Relaxed point defects in Te (P3121)

Each is one defect in a periodic cell, named by the atoms that it adds and removes. Nearby atoms may have rearranged, and its site needn't be the most stable one. Unless it was free, the lattice is the bulk crystal's, which may come from another functional.

One interstitial Pd atom (PdTe54, charge +2), loosely relaxed in r2SCAN+rVV10:
55
Lattice="-13.3977 0 0 -6.6988 -11.6027 0 -6.6988 3.8676 11.8973" pbc="T T T"
Te -9.532 -8.807 0.008
Te -5.135 -8.793 0.006
Te -11.763 -4.922 0.012
Te -5.076 -1.084 0.013
Te -9.555 -1.044 0.006
Pd -16.091 -9.866 0.814
Te -12.159 -7.707 2.03
Te -7.785 -7.738 2.007
Te -16.785 -7.566 1.984
Te -10.004 -3.857 1.985
Te -5.54 -3.864 1.966
Te -14.405 -3.849 1.994
Te -12.268 0.013 1.992
Te -3.279 -0.009 1.976
Te -7.712 -0.016 2.1
Te -16.183 -2.816 3.928
Te -7.272 -2.819 3.925
Te -14.017 1.062 3.946
Te -13.971 -6.71 3.96
Te -9.556 -6.715 3.958
Te -11.754 -2.803 3.953
Te -9.503 1.031 4.031
Te -5.009 1.025 3.973
Te -18.586 -6.645 4.11
Te -22.958 -8.859 5.943
Te -20.691 -4.983 5.949
Te -16.208 -4.928 5.945
Te -11.802 -4.943 5.943
Te -18.519 -8.843 5.981
Te -13.987 -8.825 5.977
Te -18.47 -1.095 5.961
Te -14.009 -1.056 5.955
Te -9.529 -1.041 6.001
Te -21.102 -7.788 7.892
Te -16.683 -7.744 7.897
Te -18.887 -3.872 7.895
Te -14.428 -3.858 7.935
Te -10.038 -3.893 7.914
Te -16.684 -0.008 7.934
Te -12.239 0.028 7.948
Te -12.209 -7.723 7.951
Te -7.702 0.032 7.96
Te -22.921 -6.732 9.838
Te -20.639 -2.759 9.83
Te -18.42 -6.715 9.887
Te -14.006 -6.698 9.882
Te -16.206 -2.834 9.875
Te -11.744 -2.79 9.891
Te -18.423 1.054 9.907
Te -14.003 1.085 9.894
Te -9.5 1.078 9.884
Te -20.525 -4.875 11.833
Te -14.003 -1.067 11.877
Te -22.89 -1.027 11.872
Te -7.322 2.785 11.889

One interstitial Pd atom (PdTe54, charge +1, atomic moments summing to 0.7 μB), loosely relaxed in r2SCAN+rVV10:
55
Lattice="-13.3977 0 0 -6.6988 -11.6027 0 -6.6988 3.8676 11.8973" pbc="T T T"
Te -9.542 -8.803 0.011
Te -5.095 -8.793 0.008
Te -11.757 -4.923 0.012
Te -9.573 -1.071 0.002
Te -5.073 -1.075 0.008
Te -0.633 -1.09 0.004
Pd -16.066 -9.911 0.752
Te -12.121 -7.682 2.04
Te -7.781 -7.735 2.004
Te -16.728 -7.593 2.012
Te -14.438 -3.857 1.991
Te -9.996 -3.858 1.997
Te -5.54 -3.858 1.985
Te -12.271 -0.009 2.006
Te -3.274 -0.009 1.981
Te -7.736 -0.021 2.077
Te -16.205 -2.827 3.937
Te -11.756 -2.813 3.949
Te -7.286 -2.83 3.945
Te -13.952 -6.695 3.96
Te -9.535 -6.699 3.965
Te -14.024 1.03 3.956
Te -9.525 1.048 4.006
Te -5.014 1.025 3.961
Te -18.543 -6.66 4.053
Te -22.961 -8.843 5.944
Te -18.501 -8.829 5.965
Te -13.988 -8.812 5.965
Te -20.702 -4.961 5.971
Te -16.221 -4.94 5.951
Te -11.784 -4.939 5.954
Te -18.466 -1.085 5.96
Te -14.016 -1.073 5.969
Te -9.544 -1.026 5.986
Te -21.12 -7.78 7.886
Te -16.679 -7.743 7.91
Te -12.216 -7.726 7.947
Te -18.879 -3.853 7.905
Te -14.444 -3.864 7.94
Te -10.019 -3.871 7.923
Te -16.678 -0.002 7.94
Te -12.229 0.016 7.946
Te -7.732 0.037 7.946
Te -22.937 -6.742 9.83
Te -20.625 -2.735 9.828
Te -18.426 -6.714 9.878
Te -14.004 -6.712 9.887
Te -16.212 -2.829 9.883
Te -11.741 -2.799 9.881
Te -18.437 1.039 9.897
Te -13.996 1.065 9.894
Te -9.52 1.072 9.886
Te -20.508 -4.815 11.852
Te -14.012 -1.055 11.896
Te -9.525 -1.037 11.881
